Relaxed structures from a DFT study of the etch step (*N)2(*NH)Si(SH) + H2O(g) → (*N)2(*NH)Si(OH) + H2S(g) (H2O replacing SH) on β-Si3N4(0001) with 6.0 NH2 and 6.0 NH per nm²

They can include metastable forms, forms that only their symmetry keeps from distorting, and reference structures, such as a clean host or a free molecule. Many lattices were held, and may come from another functional. Learned potentials proposed many of the starting structures, and made any amorphous part.

A slab (46 H, 68 N, 1 O, 1 S and 45 Si atoms), relaxed in r2SCAN+rVV10 with the first 60 atoms held:
161
Lattice="13.1581 0 0 -6.5791 11.3953 0 0 0 25" pbc="T T F"
H 10.907 0.976 6
H 6.859 1.361 6
H 1.971 1.461 6
H 4.328 4.775 6
H 0.28 5.159 6
H 8.55 5.26 6
H -2.251 8.573 6
H 6.859 8.958 6
H 1.971 9.058 6
H 4.546 1.866 6.36
H -0.657 2.727 6.36
H 9.269 3.005 6.359
H -2.033 5.664 6.36
H 5.922 6.525 6.36
H 2.689 6.803 6.359
H 4.546 9.463 6.36
H -0.657 10.323 6.36
H -3.89 10.602 6.359
N 8.772 0 7.197
Si 10.487 0.212 7.197
Si 7.731 1.379 7.197
Si 1.52 2.207 7.197
N -0.203 2.392 7.197
N 4.609 2.426 7.197
N 8.752 2.779 7.197
N 2.193 3.798 7.197
Si 3.908 4.011 7.197
Si 1.152 5.177 7.197
Si 8.099 6.006 7.197
N -1.97 6.225 7.197
N 6.376 6.191 7.197
N 2.173 6.577 7.197
N -4.386 7.597 7.197
Si -2.672 7.809 7.197
Si 7.731 8.975 7.197
Si 1.52 9.804 7.197
N -0.203 9.989 7.197
N 4.609 10.023 7.197
N -4.406 10.375 7.197
N 4.386 0 8.649
N 10.985 1.02 8.649
N 1.97 1.372 8.649
N 6.783 1.406 8.649
Si 5.059 1.591 8.649
Si -1.152 2.42 8.649
Si 9.251 3.586 8.649
N -2.193 3.799 8.649
N 4.406 4.818 8.649
N 0.203 5.205 8.649
N 8.549 5.171 8.649
Si -1.52 5.389 8.649
Si 5.427 6.218 8.649
Si 2.672 7.384 8.649
N 4.386 7.597 8.649
N -2.173 8.617 8.649
N 1.97 8.969 8.649
N 6.782 9.003 8.649
Si 5.059 9.188 8.649
Si -1.152 10.017 8.649
Si -3.908 11.183 8.649
N 8.771 0 10.13
Si 10.49 0.198 10.098
Si 7.738 1.39 10.102
Si 1.507 2.209 10.101
N -0.219 2.386 10.096
N 4.615 2.413 10.095
N 8.76 2.792 10.094
N 2.191 3.797 10.13
Si 3.912 4 10.101
Si 1.157 5.191 10.107
Si 8.084 6.007 10.102
N -1.961 6.21 10.094
N 6.36 6.189 10.094
N 2.181 6.591 10.091
N -4.386 7.597 10.132
Si -2.664 7.795 10.101
Si 7.738 8.987 10.101
Si 1.505 9.805 10.101
N -0.22 9.99 10.094
N 4.618 10.011 10.093
N -4.402 10.393 10.095
Si -1.173 2.408 11.547
Si 2.669 7.402 11.55
N 4.385 0.003 11.649
N 10.985 1.001 11.555
N 1.949 1.375 11.568
N 6.796 1.419 11.557
Si 5.076 1.589 11.555
Si 9.246 3.604 11.554
N -2.193 3.8 11.647
N 4.406 4.801 11.553
N 0.22 5.221 11.561
N 8.528 5.173 11.555
Si -1.497 5.388 11.557
Si 5.414 6.203 11.555
N 4.388 7.596 11.638
N -2.171 8.601 11.554
N 1.954 8.977 11.553
N 6.794 9.018 11.554
Si 5.075 9.179 11.551
Si -1.165 10.005 11.555
Si -3.911 11.194 11.557
N -0.169 2.412 12.934
N 4.564 2.466 12.93
N 8.758 2.719 12.934
N 6.419 6.209 12.937
N -2.027 6.251 12.93
N 2.173 6.535 12.924
N -0.16 10.018 12.934
N 4.554 10.04 12.932
N -4.397 10.308 12.932
Si 10.468 0.216 13.009
Si 7.723 1.362 13.021
Si 1.522 2.243 13.003
Si 3.893 4.038 13.024
Si 1.138 5.186 13.049
Si 8.113 6.003 13.02
Si -2.685 7.822 13.017
Si 7.72 8.951 13.017
Si 1.533 9.799 13.021
N 2.187 3.81 13.165
N 8.768 7.592 13.181
N 2.189 11.393 13.186
H 9.494 2.714 13.638
H -2.432 5.62 13.621
H 2.902 6.526 13.637
H 6.071 6.872 13.63
H 4.125 9.404 13.608
H -3.632 10.245 13.607
H -0.507 10.683 13.625
H 4.282 1.838 13.678
H -0.552 3.02 13.654
N 10.976 1.07 14.444
N 6.729 1.305 14.432
N 4.317 4.922 14.435
N 8.675 5.168 14.426
N -2.246 8.728 14.42
N 6.719 8.891 14.421
N 2.088 8.97 14.429
H 11.988 1.075 14.528
N 0.238 5.244 14.487
H 6.027 9.617 14.545
H 1.596 0.132 14.623
H 6.11 2.084 14.612
H 8.331 4.229 14.577
H 5.289 5.118 14.624
H -0.529 5.896 14.561
H 1.759 8.025 14.582
H -1.264 8.92 14.56
S 2.027 1.371 14.927
H 0.179 4.506 15.177
H 10.577 0.637 15.272
H 7.212 1.024 15.275
H 3.798 4.687 15.271
H 8.641 5.711 15.279
H -2.683 8.413 15.277
H 7.201 8.681 15.285
H 2.038 9.513 15.281
H -1.352 2.643 15.823
H 0.131 2.369 16.091
O -0.598 2.964 16.337

A slab (46 H, 68 N, 1 O, 1 S and 45 Si atoms), relaxed in r2SCAN+rVV10 with the first 60 atoms held:
161
Lattice="13.1581 0 0 -6.5791 11.3953 0 0 0 25" pbc="T T F"
H 10.907 0.976 6
H 6.859 1.361 6
H 1.971 1.461 6
H 4.328 4.775 6
H 0.28 5.159 6
H 8.55 5.26 6
H -2.251 8.573 6
H 6.859 8.958 6
H 1.971 9.058 6
H 4.546 1.866 6.36
H -0.657 2.727 6.36
H 9.269 3.005 6.359
H -2.033 5.664 6.36
H 5.922 6.525 6.36
H 2.689 6.803 6.359
H 4.546 9.463 6.36
H -0.657 10.323 6.36
H -3.89 10.602 6.359
N 8.772 0 7.197
Si 10.487 0.212 7.197
Si 7.731 1.379 7.197
Si 1.52 2.207 7.197
N -0.203 2.392 7.197
N 4.609 2.426 7.197
N 8.752 2.779 7.197
N 2.193 3.798 7.197
Si 3.908 4.011 7.197
Si 1.152 5.177 7.197
Si 8.099 6.006 7.197
N -1.97 6.225 7.197
N 6.376 6.191 7.197
N 2.173 6.577 7.197
N -4.386 7.597 7.197
Si -2.672 7.809 7.197
Si 7.731 8.975 7.197
Si 1.52 9.804 7.197
N -0.203 9.989 7.197
N 4.609 10.023 7.197
N -4.406 10.375 7.197
N 4.386 0 8.649
N 10.985 1.02 8.649
N 1.97 1.372 8.649
N 6.783 1.406 8.649
Si 5.059 1.591 8.649
Si -1.152 2.42 8.649
Si 9.251 3.586 8.649
N -2.193 3.799 8.649
N 4.406 4.818 8.649
N 0.203 5.205 8.649
N 8.549 5.171 8.649
Si -1.52 5.389 8.649
Si 5.427 6.218 8.649
Si 2.672 7.384 8.649
N 4.386 7.597 8.649
N -2.173 8.617 8.649
N 1.97 8.969 8.649
N 6.782 9.003 8.649
Si 5.059 9.188 8.649
Si -1.152 10.017 8.649
Si -3.908 11.183 8.649
N 8.772 -0.001 10.129
Si 10.493 0.199 10.101
Si 7.739 1.389 10.101
Si 1.505 2.206 10.103
N -0.218 2.388 10.094
N 4.615 2.412 10.095
N 8.758 2.792 10.093
N 2.192 3.796 10.134
Si 3.913 4 10.101
Si 1.159 5.19 10.102
Si 8.085 6.007 10.102
N -1.964 6.211 10.093
N 6.361 6.191 10.094
N 2.183 6.589 10.094
N -4.386 7.598 10.131
Si -2.665 7.797 10.101
Si 7.737 8.987 10.103
Si 1.506 9.805 10.101
N -0.219 9.989 10.093
N 4.619 10.011 10.093
N -4.4 10.392 10.095
Si -1.173 2.409 11.547
N 4.388 0 11.648
N 10.989 1.003 11.554
N 1.946 1.37 11.573
N 6.796 1.416 11.554
Si 5.079 1.586 11.553
Si 9.242 3.601 11.555
N 10.961 3.8 11.639
N 4.411 4.804 11.553
N 0.214 5.223 11.553
N 8.528 5.174 11.555
Si -1.505 5.385 11.554
Si 5.417 6.209 11.555
Si 2.668 7.404 11.555
N 4.387 7.598 11.644
N -2.169 8.598 11.555
N 1.951 8.974 11.554
N 6.795 9.02 11.557
Si 5.073 9.186 11.557
Si -1.16 10.002 11.555
Si -3.907 11.193 11.555
N -0.167 2.441 12.928
N 4.566 2.461 12.928
N 8.754 2.724 12.937
N -2.013 6.246 12.938
N 6.42 6.219 12.938
N 2.17 6.534 12.937
N -0.156 10.014 12.937
N 4.559 10.051 12.934
N -4.379 10.299 12.938
Si 10.477 0.229 13.023
Si 7.726 1.362 13.018
Si 1.518 2.247 13.007
Si 3.902 4.034 13.018
Si 1.139 5.177 13.019
Si 8.114 6.002 13.021
Si -2.681 7.814 13.016
Si 7.718 8.948 13.022
Si 1.54 9.805 13.02
N 2.195 3.815 13.163
N 8.773 7.591 13.179
N 2.192 11.394 13.177
H 9.514 2.668 13.619
H -0.513 3.109 13.618
H -2.432 5.613 13.621
H 2.922 6.493 13.627
H 6.081 6.896 13.624
H 4.16 9.418 13.628
H -3.577 10.17 13.562
H -0.496 10.693 13.62
H 4.265 1.835 13.672
H 1.818 0.085 14.386
N 10.925 1.14 14.416
N 6.726 1.295 14.428
N 4.331 4.923 14.431
N 0.148 5.084 14.425
N 8.68 5.172 14.424
N -2.247 8.731 14.414
N 6.724 8.896 14.427
N 2.098 8.978 14.427
H 11.911 1.354 14.5
H 6.107 2.075 14.602
H 8.384 4.215 14.557
H 5.308 5.136 14.576
H -0.52 5.822 14.598
H 1.785 8.031 14.585
H -1.269 8.945 14.553
H 6.068 9.652 14.58
S 2.033 1.329 14.9
H 10.603 0.741 15.291
H 7.227 1.039 15.269
H 3.887 4.6 15.281
H 0.617 4.787 15.27
H 8.621 5.705 15.282
H -2.695 8.442 15.273
H 7.222 8.703 15.287
H 2.099 9.523 15.278
H 0.208 0.422 16.223
O 6.171 11.296 16.764
H 13.031 0.072 17.667
